Relaxed crystal structures

Sn2SiTe6 (P63/mcm), relaxed in r2SCAN+rVV10:
{"group": "P6_3/mcm", "cell": {"a": 6.907, "c": 15.069}, "sites": [["Sn", "4d", "1/3", "2/3", 0], ["Si", "2b", 0, 0, 0], ["Te", "12k", 0.3076, 0, 0.1133]]}

Sn2SiTe6 (P-31m), relaxed in r2SCAN+rVV10:
{"group": "P-31m", "cell": {"a": 6.793, "c": 14.122}, "sites": [["Sn", "2c", "1/3", "2/3", 0], ["Sn", "2d", "1/3", "2/3", 0.5], ["Si", "2e", 0, 0, 0.0828], ["Te", "6k", 0.3449, 0, 0.1445], ["Te", "6k", 0.2795, 0, 0.6273]]}

Sn2SiTe6 (Cm), relaxed in r2SCAN+rVV10:
{"group": "Cm", "cell": {"a": 7.188, "b": 12.445, "c": 38.667, "beta": 93.46}, "sites": [["Te", "2a", 0, 0, 0], ["Te", "4b", -0.0013, 0.3337, 0], ["Sn", "4b", 0.349, 0.3333, 0.051], ["Si", "2a", 0.3392, 0, 0.0207], ["Si", "2a", 0.3588, 0, 0.081], ["Te", "2a", 0.6982, 0, 0.1016], ["Te", "4b", 0.6991, 0.3336, 0.1016], ["Te", "2a", 0.061, 0, 0.1856], ["Te", "4b", 0.0601, 0.3336, 0.1856], ["Sn", "4b", 0.4102, 0.3333, 0.2362], ["Si", "2a", 0.4004, 0, 0.2061], ["Si", "2a", 0.42, 0, 0.2663], ["Te", "2a", 0.7593, 0, 0.2868], ["Te", "4b", 0.7603, 0.3336, 0.2868], ["Te", "2a", 0.1221, 0, 0.3705], ["Te", "4b", 0.1211, 0.3336, 0.3705], ["Sn", "4b", 0.4712, 0.3333, 0.4211], ["Si", "2a", 0.4615, 0, 0.3911], ["Si", "2a", 0.4811, 0, 0.4514], ["Te", "2a", 0.8203, 0, 0.472], ["Te", "4b", 0.8214, 0.3336, 0.472], ["Te", "2a", 0.1811, 0, 0.5535], ["Te", "4b", 0.1814, 0.3332, 0.5535], ["Sn", "2a", 0.5291, 0, 0.5973], ["Sn", "4b", 0.5291, 0.3334, 0.5975], ["Te", "2a", 0.8801, 0, 0.6492], ["Te", "4b", 0.8802, 0.3334, 0.6492], ["Sn", "2a", 0.2316, 0, 0.701], ["Sn", "4b", 0.2311, 0.3335, 0.701], ["Te", "2a", 0.5791, 0, 0.7452], ["Te", "4b", 0.5791, 0.3334, 0.7451], ["Te", "2a", 0.9403, 0, 0.8237], ["Te", "4b", 0.9406, 0.3332, 0.8237], ["Te", "2a", 0.2892, 0, 0.8713], ["Te", "4b", 0.2895, 0.3333, 0.8719], ["Te", "2a", 0.6377, 0, 0.9196], ["Te", "4b", 0.6387, 0.3336, 0.9196]]}

Sn2SiTe6 (Cm), relaxed in r2SCAN+rVV10:
{"group": "Cm", "cell": {"a": 7.286, "b": 12.515, "c": 7.68, "beta": 117.34}, "sites": [["Sn", "4b", 0, 0.3235, 0], ["Si", "2a", 0.1625, 0, 0.4571], ["Te", "2a", 0.7747, 0, 0.285], ["Te", "4b", 0.8151, 0.3321, 0.3894], ["Te", "2a", 0.21, 0, 0.812], ["Te", "4b", 0.188, 0.3446, 0.7434]]}

In2SiTe6 (Cm), relaxed in r2SCAN+rVV10:
{"group": "Cm", "cell": {"a": 7.697, "b": 11.597, "c": 6.629, "beta": 107.61}, "sites": [["In", "4b", 0, 0.3014, 0], ["Si", "2a", 0.1738, 0, 0.4296], ["Te", "2a", 0.836, 0, 0.3013], ["Te", "4b", 0.7998, 0.3099, 0.3373], ["Te", "2a", 0.2495, 0, 0.8343], ["Te", "4b", 0.2407, 0.3606, 0.7588]]}

Sn2SiTe6 (P1), relaxed in r2SCAN+rVV10:
{"group": "P1", "cell": {"a": 7.228, "b": 7.223, "c": 38.445, "alpha": 88.17, "beta": 93.63, "gamma": 120.03}, "sites": [["Te", "1a", 0, 0, 0], ["Te", "1a", 0.3192, 0.6583, 0], ["Te", "1a", 0.661, 0.3193, 0], ["Sn", "1a", 0.6773, 0.6592, 0.0516], ["Te", "1a", 0.0105, 0.3259, 0.0511], ["Si", "1a", 0.3339, -0.0075, 0.0218], ["Si", "1a", 0.3541, -0.0076, 0.0821], ["Te", "1a", 0.6979, 0.0059, 0.1034], ["Te", "1a", 0.0379, 0.6552, 0.1034], ["Te", "1a", 0.3476, 0.3157, 0.1034], ["Te", "1a", 0.0526, -0.0203, 0.1862], ["Te", "1a", 0.4, 0.6675, 0.1862], ["Te", "1a", 0.7121, 0.3273, 0.1862], ["Te", "1a", 0.7386, 0.658, 0.2376], ["Sn", "1a", 0.072, 0.3248, 0.2379], ["Si", "1a", 0.3953, -0.0086, 0.2077], ["Si", "1a", 0.4155, -0.0087, 0.268], ["Te", "1a", 0.7457, -0.0221, 0.2895], ["Te", "1a", 0.086, 0.6681, 0.2895], ["Te", "1a", 0.436, 0.3279, 0.2894], ["Te", "1a", 0.1276, 0.006, 0.3723], ["Te", "1a", 0.4357, 0.6543, 0.3723], ["Te", "1a", 0.7875, 0.3143, 0.3724], ["Sn", "1a", 0.8009, 0.6581, 0.4242], ["Te", "1a", 0.1343, 0.3247, 0.4243], ["Si", "1a", 0.4573, -0.0085, 0.3937], ["Si", "1a", 0.4775, -0.0087, 0.454], ["Te", "1a", 0.8191, 0.0001, 0.4756], ["Te", "1a", 0.1589, 0.6567, 0.4756], ["Te", "1a", 0.4759, 0.3171, 0.4756], ["Te", "1a", 0.1775, -0.0126, 0.5582], ["Te", "1a", 0.5167, 0.6598, 0.5582], ["Te", "1a", 0.8443, 0.3265, 0.5582], ["Sn", "1a", 0.5273, -0.009, 0.6023], ["Sn", "1a", 0.8611, 0.658, 0.6028], ["Sn", "1a", 0.1943, 0.3246, 0.6019], ["Te", "1a", 0.878, -0.0083, 0.654], ["Te", "1a", 0.2113, 0.6577, 0.654], ["Te", "1a", 0.5443, 0.3246, 0.654], ["Sn", "1a", 0.2285, -0.0089, 0.7061], ["Sn", "1a", 0.5625, 0.6588, 0.706], ["Sn", "1a", 0.8948, 0.3252, 0.7061], ["Te", "1a", 0.5762, -0.0092, 0.75], ["Te", "1a", 0.9094, 0.6587, 0.75], ["Te", "1a", 0.2439, 0.3254, 0.7498], ["Te", "1a", 0.9391, -0.0034, 0.8287], ["Te", "1a", 0.2664, 0.6583, 0.8287], ["Te", "1a", 0.6045, 0.324, 0.8287], ["Sn", "1a", 0.2851, -0.0071, 0.8742], ["Sn", "1a", 0.618, 0.6594, 0.8731], ["Sn", "1a", 0.9519, 0.3261, 0.8747], ["Te", "1a", 0.631, -0.0132, 0.9194], ["Te", "1a", 0.9635, 0.662, 0.9194], ["Te", "1a", 0.3062, 0.3295, 0.9194]]}

Sn2SiTe6 (Cm), relaxed in r2SCAN+rVV10:
{"group": "Cm", "cell": {"a": 7.339, "b": 12.68, "c": 25.287, "beta": 90.86}, "sites": [["Te", "2a", 0, 0, 0], ["Te", "4b", -0.0082, 0.3383, -0.002], ["Sn", "4b", 0.3313, 0.3332, 0.0738], ["Si", "2a", 0.3292, 0, 0.0317], ["Si", "2a", 0.3257, 0, 0.1241], ["Te", "2a", 0.659, 0, 0.1504], ["Te", "4b", 0.6728, 0.3355, 0.1573], ["Sn", "2a", -0.0176, 0, 0.2313], ["Te", "2a", 0.3025, 0, 0.3116], ["Te", "4b", 0.2899, 0.3353, 0.3041], ["Sn", "4b", 0.6316, 0.3328, 0.3887], ["Si", "2a", 0.6367, 0, 0.3369], ["Si", "2a", 0.6327, 0, 0.4293], ["Te", "2a", -0.0375, 0, 0.4609], ["Te", "4b", -0.03, 0.3381, 0.4629], ["Te", "2a", 0.3062, 0, 0.587], ["Te", "4b", 0.307, 0.333, 0.5861], ["Sn", "2a", 0.6441, 0, 0.6507], ["Sn", "4b", 0.6429, 0.3327, 0.6508], ["Te", "2a", -0.0197, 0, 0.7383], ["Te", "4b", -0.0172, 0.3322, 0.738], ["Te", "2a", 0.3193, 0, 0.8081], ["Te", "4b", 0.3194, 0.3336, 0.8144], ["Te", "2a", 0.6534, 0, 0.8848], ["Te", "4b", 0.6556, 0.3343, 0.8845]]}

Sn2SiTe6 (P-1), relaxed in r2SCAN+rVV10:
{"group": "P-1", "cell": {"a": 14.802, "b": 17.915, "c": 6.971, "alpha": 89.96, "beta": 89.96, "gamma": 110.63}, "sites": [["Si", "2i", -0.0009, 0.0001, 0.1667], ["Si", "2i", 0.471, 0.2944, 0.1681], ["Si", "2i", 0.4718, 0.2947, 0.835], ["Sn", "2i", 0.2945, 0.0579, 0.0037], ["Sn", "2i", 0.5886, 0.1166, -0.0037], ["Sn", "2i", 0.8817, 0.1775, -0.0087], ["Sn", "2i", 0.1771, 0.236, -0.0025], ["Sn", "2i", 0.7686, 0.3542, -0.0013], ["Sn", "2i", 0.3512, 0.4692, -0.0061], ["Te", "2i", 0.0585, 0.4115, -0.0076], ["Te", "2i", 0.1577, 0.0981, 0.2798], ["Te", "2i", 0.4527, 0.1557, 0.2782], ["Te", "2i", 0.7444, 0.2136, 0.2482], ["Te", "2i", 0.0379, 0.2725, 0.253], ["Te", "2i", 0.3327, 0.3337, 0.2814], ["Te", "2i", 0.6307, 0.3919, 0.2792], ["Te", "2i", 0.9199, 0.4484, 0.2671], ["Te", "2i", 0.2147, 0.5078, 0.2555], ["Te", "2i", 0.5064, 0.5671, 0.2799], ["Te", "2i", 0.805, 0.629, 0.2676], ["Te", "2i", 0.1021, 0.6886, 0.2691], ["Te", "2i", 0.3891, 0.7447, 0.2741], ["Te", "2i", 0.6852, 0.8056, 0.2784], ["Te", "2i", 0.9788, 0.8619, 0.2823], ["Te", "2i", 0.2769, 0.9216, 0.2616], ["Te", "2i", 0.5688, 0.9816, 0.2543], ["Te", "2i", 0.8604, 0.0404, 0.2749]]}

Sn2SiTe6 (P-1), relaxed in r2SCAN+rVV10:
{"group": "P-1", "cell": {"a": 14.817, "b": 17.913, "c": 9.898, "alpha": 64.86, "beta": 133.25, "gamma": 110.69}, "sites": [["Si", "2i", 0.0692, -0.0189, 0.1671], ["Si", "2i", 0.5364, 0.2753, 0.1622], ["Si", "2i", 0.3994, 0.3147, -0.1722], ["Sn", "2i", 0.2914, 0.0588, -0.0066], ["Sn", "2i", 0.5872, 0.1166, -0.0027], ["Sn", "2i", 0.8821, 0.1777, -0.0008], ["Sn", "2i", 0.1757, 0.2365, -0.0038], ["Sn", "2i", 0.7657, 0.3542, -0.0036], ["Sn", "2i", 0.3523, 0.4701, -0.0009], ["Te", "2i", 0.0587, 0.4119, -0.0026], ["Te", "2i", 0.2732, 0.0668, 0.276], ["Te", "2i", 0.5614, 0.1237, 0.2727], ["Te", "2i", 0.8464, 0.1855, 0.2521], ["Te", "2i", 0.1466, 0.2425, 0.2601], ["Te", "2i", 0.4473, 0.3001, 0.2807], ["Te", "2i", 0.7415, 0.36, 0.2752], ["Te", "2i", 0.0269, 0.4187, 0.266], ["Te", "2i", 0.3239, 0.4791, 0.2616], ["Te", "2i", 0.6262, 0.5339, 0.2846], ["Te", "2i", 0.9116, 0.5967, 0.2654], ["Te", "2i", 0.2082, 0.6583, 0.2644], ["Te", "2i", 0.5056, 0.7129, 0.2793], ["Te", "2i", 0.805, 0.7719, 0.2867], ["Te", "2i", 0.095, 0.8297, 0.2799], ["Te", "2i", 0.3794, 0.8925, 0.256], ["Te", "2i", 0.674, 0.9515, 0.2606], ["Te", "2i", 0.9784, 0.0074, 0.2822]]}

SnTe3 (P-3m1), relaxed in r2SCAN+rVV10:
{"group": "P-3m1", "cell": {"a": 4.143, "c": 26.097}, "sites": [["Te", "1a", 0, 0, 0], ["Te", "2d", "1/3", "2/3", 0.0721], ["Te", "2d", "1/3", "2/3", 0.8203], ["Sn", "2c", 0, 0, 0.2475], ["Te", "2d", "1/3", "2/3", 0.3138], ["Te", "2d", "1/3", "2/3", 0.5668], ["Sn", "1b", 0, 0, 0.5]]}

Sn2SiTe6 (P21/c), relaxed in r2SCAN+rVV10:
{"group": "P2_1/c", "cell": {"a": 39.913, "b": 8.63, "c": 7.04, "beta": 92.44}, "sites": [["Sn", "4e", 0.0799, 0.1247, 0.2335], ["Sn", "4e", 0.0799, 0.625, 0.2319], ["Sn", "4e", 0.1789, 0.1252, 0.5631], ["Sn", "4e", 0.1798, 0.6246, 0.5619], ["Si", "4e", 0.3247, 0.639, 0.3057], ["Si", "4e", 0.3702, 0.1408, 0.644], ["Te", "4e", 0.0378, 0.1252, 0.5648], ["Te", "4e", 0.0379, 0.625, 0.5636], ["Te", "4e", 0.1296, 0.1248, 0.8969], ["Te", "4e", 0.1298, 0.625, 0.896], ["Te", "4e", 0.2209, 0.1269, 0.2324], ["Te", "4e", 0.2214, 0.6217, 0.2291], ["Te", "4e", 0.3019, 0.6224, 0.636], ["Te", "4e", 0.3067, 0.1164, 0.6563], ["Te", "4e", 0.3877, 0.6141, 0.2951], ["Te", "4e", 0.3952, 0.1276, 0.319], ["Te", "4e", 0.4653, 0.6713, 0.0107], ["Te", "4e", 0.4961, 0.0875, 0.7869]]}
